Relaxed surfaces of Ho3AlN (Pm-3m)

Miller indices refer to the conventional cell with roughly a = 4.7 Å. A slab's termination, or an adsorbate's site, needn't be the most stable one. Unless it was free, the lattice is the bulk crystal's, which may come from another functional.

A (100) slab (2 Al, 6 Ho and 2 N atoms), relaxed in RPBE with the first 5 atoms held:
10
Lattice="4.7818 0 0 0 4.7818 0 0 0 22.5127" pbc="T T F"
Ho 2.391 0 10.061
Ho 0 2.391 10.061
N 2.391 2.391 10.061
Al 0 0 12.452
Ho 2.391 2.391 12.452
Ho 2.391 2.391 7.714
Al 0 0 8.002
N 2.391 2.391 14.785
Ho 2.391 0 14.913
Ho 0 2.391 14.913

A (100) slab (2 Al, 6 Ho and 2 N atoms), relaxed in RPBE with the first 5 atoms held:
10
Lattice="4.7818 0 0 0 4.7818 0 0 0 22.5127" pbc="T T F"
Ho 2.391 2.391 6.464
Al 0 0 6.752
Ho 2.391 0 8.811
Ho 0 2.391 8.811
N 2.391 2.391 8.811
Ho 2.391 2.391 11.244
Al 0 0 11.315
N 2.391 2.391 13.578
Ho 2.391 0 13.708
Ho 0 2.391 13.708

A (100) slab (2 Al, 6 Ho and 2 N atoms), relaxed in RPBE with the first 5 atoms held:
10
Lattice="4.7818 0 0 0 4.7818 0 0 0 22.5127" pbc="T T F"
Ho 2.391 0 6.349
Ho 0 2.391 6.349
N 2.391 2.391 6.478
Al 0 0 8.811
Ho 2.391 2.391 8.811
Ho 2.391 0 11.25
Ho 0 2.391 11.25
N 2.391 2.391 11.265
Al 0 0 13.308
Ho 2.391 2.391 13.599

A (100) slab with H added as an adsorbate (4 Al, 1 H, 12 Ho and 4 N atoms), relaxed in RPBE with the first 10 atoms held:
21
Lattice="4.7818 4.7818 0 -4.7818 4.7818 0 0 0 22.5127" pbc="T T F"
Ho -2.391 2.391 6.464
Ho 2.391 2.391 6.464
Al 0 0 6.752
Al 0 4.782 6.752
N -2.391 2.391 8.811
Ho 0 2.391 8.811
N 2.391 2.391 8.811
Ho -2.391 4.782 8.811
Ho 2.391 4.782 8.811
Ho 0 7.173 8.811
Al 0 4.789 11.175
Al 0 9.552 11.208
Ho -2.361 2.384 11.282
Ho 2.361 2.384 11.282
N -2.393 2.468 13.589
N 2.393 2.468 13.589
Ho 0 6.685 13.69
Ho 0 2.888 13.767
Ho -2.917 4.763 13.797
Ho 2.917 4.763 13.797
H 0 0.911 14.783

A (100) slab with H added as an adsorbate (4 Al, 1 H, 12 Ho and 4 N atoms), relaxed in RPBE with the first 10 atoms held:
21
Lattice="4.7818 4.7818 0 -4.7818 4.7818 0 0 0 22.5127" pbc="T T F"
Ho -2.391 2.391 6.464
Ho 2.391 2.391 6.464
Al 0 0 6.752
Al 0 4.782 6.752
N -2.391 2.391 8.811
Ho 0 2.391 8.811
N 2.391 2.391 8.811
Ho -2.391 4.782 8.811
Ho 2.391 4.782 8.811
Ho 0 7.173 8.811
Ho -2.391 2.391 11.232
Ho 2.391 2.391 11.232
Al 0 0 11.294
Al 0 4.782 11.344
N -2.391 2.391 13.622
Ho 0 2.398 13.646
N 2.391 2.391 13.622
Ho -2.384 4.782 13.646
Ho 2.384 4.782 13.646
Ho 0 7.166 13.646
H 0 0 14.549

A (100) slab with H added as an adsorbate (4 Al, 1 H, 12 Ho and 4 N atoms), relaxed in RPBE with the first 10 atoms held:
21
Lattice="4.7818 4.7818 0 -4.7818 4.7818 0 0 0 22.5127" pbc="T T F"
Ho 0 2.391 6.349
Ho -2.391 4.782 6.349
Ho 2.391 4.782 6.349
Ho 0 7.173 6.349
N -2.391 2.391 6.478
N 2.391 2.391 6.478
Al 0 0 8.811
Ho -2.391 2.391 8.811
Ho 2.391 2.391 8.811
Al 0 4.782 8.811
Ho 0 2.409 11.231
Ho -2.373 4.782 11.231
Ho 2.373 4.782 11.231
Ho 0 7.155 11.231
N -2.391 2.391 11.267
N 2.391 2.391 11.267
Al 0 0 13.334
Al 0 4.782 13.303
Ho -2.391 2.391 13.566
Ho 2.391 2.391 13.566
H 0 0 15.005

A (100) slab (4 Al, 12 Ho and 4 N atoms), relaxed in RPBE with the first 10 atoms held:
20
Lattice="4.7818 4.7818 0 -4.7818 4.7818 0 0 0 22.5127" pbc="T T F"
Ho -2.391 2.391 6.464
Ho 2.391 2.391 6.464
Al 0 0 6.752
Al 0 4.782 6.752
N -2.391 2.391 8.811
Ho 0 2.391 8.811
N 2.391 2.391 8.811
Ho -2.391 4.782 8.811
Ho 2.391 4.782 8.811
Ho 0 7.173 8.811
Ho -2.391 2.393 11.249
Ho 2.391 2.393 11.249
Al 0 4.779 11.296
Al 0 9.562 11.296
N -2.391 7.168 13.581
N 2.391 7.168 13.581
Ho 0 2.519 13.72
Ho -2.519 4.783 13.719
Ho 2.519 4.783 13.719
Ho 0 7.045 13.719

A (100) slab with OH added as an adsorbate (4 Al, 1 H, 12 Ho, 4 N and 1 O atoms), relaxed in RPBE with the first 10 atoms held:
22
Lattice="4.7818 4.7818 0 -4.7818 4.7818 0 0 0 22.5127" pbc="T T F"
Ho -2.391 2.391 6.464
Ho 2.391 2.391 6.464
Al 0 0 6.752
Al 0 4.782 6.752
N -2.391 2.391 8.811
Ho 0 2.391 8.811
N 2.391 2.391 8.811
Ho -2.391 4.782 8.811
Ho 2.391 4.782 8.811
Ho 0 7.173 8.811
Ho -2.391 2.391 11.242
Ho 2.391 2.391 11.242
Al 0 0 11.278
Al 0 4.782 11.34
N -2.391 2.391 13.618
N 2.391 2.391 13.618
Ho 0 2.381 13.672
Ho -2.401 4.782 13.672
Ho 2.401 4.782 13.672
Ho 0 7.183 13.672
O 0 0 14.738
H 0 0 15.717

A (100) slab with OH added as an adsorbate (4 Al, 1 H, 12 Ho, 4 N and 1 O atoms), relaxed in RPBE with the first 10 atoms held:
22
Lattice="4.7818 4.7818 0 -4.7818 4.7818 0 0 0 22.5127" pbc="T T F"
Ho -2.391 2.391 6.464
Ho 2.391 2.391 6.464
Al 0 0 6.752
Al 0 4.782 6.752
N -2.391 2.391 8.811
Ho 0 2.391 8.811
N 2.391 2.391 8.811
Ho -2.391 4.782 8.811
Ho 2.391 4.782 8.811
Ho 0 7.173 8.811
Al 0 0.004 11.25
Ho -2.369 2.39 11.252
Ho 2.369 2.39 11.252
Al 0 4.774 11.253
N -2.366 7.12 13.606
N 2.366 7.12 13.606
Ho 0 7.589 13.622
Ho -2.014 4.777 13.706
Ho 2.014 4.777 13.706
Ho 0 2.048 13.761
O 0 4.238 14.929
H 0 4.158 15.902

A (100) slab with N added as an adsorbate (4 Al, 12 Ho and 5 N atoms), relaxed in RPBE with the first 10 atoms held:
21
Lattice="4.7818 4.7818 0 -4.7818 4.7818 0 0 0 22.5127" pbc="T T F"
Ho -2.391 2.391 6.464
Ho 2.391 2.391 6.464
Al 0 0 6.752
Al 0 4.782 6.752
N -2.391 2.391 8.811
Ho 0 2.391 8.811
N 2.391 2.391 8.811
Ho -2.391 4.782 8.811
Ho 2.391 4.782 8.811
Ho 0 7.173 8.811
Al 0 0 11.15
Ho -2.391 2.391 11.273
Ho 2.391 2.391 11.273
Al 0 4.781 11.285
N -2.391 2.39 13.562
N 2.391 2.39 13.562
Ho 0 2.287 13.814
Ho -2.495 4.781 13.814
Ho 2.495 4.781 13.814
Ho 0 7.274 13.814
N 0 9.563 14.279

A (100) slab with C added as an adsorbate (4 Al, 1 C, 12 Ho and 4 N atoms), relaxed in RPBE with the first 10 atoms held:
21
Lattice="4.7818 4.7818 0 -4.7818 4.7818 0 0 0 22.5127" pbc="T T F"
Ho -2.391 2.391 6.464
Ho 2.391 2.391 6.464
Al 0 0 6.752
Al 0 4.782 6.752
N -2.391 2.391 8.811
Ho 0 2.391 8.811
N 2.391 2.391 8.811
Ho -2.391 4.782 8.811
Ho 2.391 4.782 8.811
Ho 0 7.173 8.811
Ho -2.391 2.391 11.22
Ho 2.391 2.391 11.22
Al 0 4.782 11.246
Al 0 0 11.383
N -2.391 2.391 13.493
N 2.391 2.391 13.493
C 0 0 13.636
Ho 0 2.361 13.694
Ho -2.421 4.782 13.694
Ho 2.421 4.782 13.694
Ho 0 7.202 13.694

A (100) slab with O added as an adsorbate (4 Al, 12 Ho, 4 N and 1 O atoms), relaxed in RPBE with the first 10 atoms held:
21
Lattice="4.7818 4.7818 0 -4.7818 4.7818 0 0 0 22.5127" pbc="T T F"
Ho -2.391 2.391 6.464
Ho 2.391 2.391 6.464
Al 0 0 6.752
Al 0 4.782 6.752
N -2.391 2.391 8.811
Ho 0 2.391 8.811
N 2.391 2.391 8.811
Ho -2.391 4.782 8.811
Ho 2.391 4.782 8.811
Ho 0 7.173 8.811
Al 0 0.017 11.23
Al 0 4.792 11.183
Ho -2.372 2.376 11.285
Ho 2.372 2.376 11.285
N -2.342 7.172 13.61
N 2.342 7.172 13.61
Ho 0 7.66 13.678
Ho -1.915 4.767 13.807
Ho 1.915 4.767 13.807
Ho 0 2.099 13.893
O 0 4.2 14.689

A (100) slab with O added as an adsorbate (4 Al, 12 Ho, 4 N and 1 O atoms), relaxed in RPBE with the first 10 atoms held:
21
Lattice="4.7818 4.7818 0 -4.7818 4.7818 0 0 0 22.5127" pbc="T T F"
Ho -2.391 2.391 6.464
Ho 2.391 2.391 6.464
Al 0 0 6.752
Al 0 4.782 6.752
N -2.391 2.391 8.811
Ho 0 2.391 8.811
N 2.391 2.391 8.811
Ho -2.391 4.782 8.811
Ho 2.391 4.782 8.811
Ho 0 7.173 8.811
Al 0 0 11.175
Ho -2.391 2.391 11.277
Ho 2.391 2.391 11.277
Al 0 4.782 11.342
N -2.391 2.391 13.608
N 2.391 2.391 13.608
Ho 0 2.312 13.791
Ho -2.47 4.782 13.791
Ho 2.47 4.782 13.791
Ho 0 7.252 13.791
O 0 0 14.432
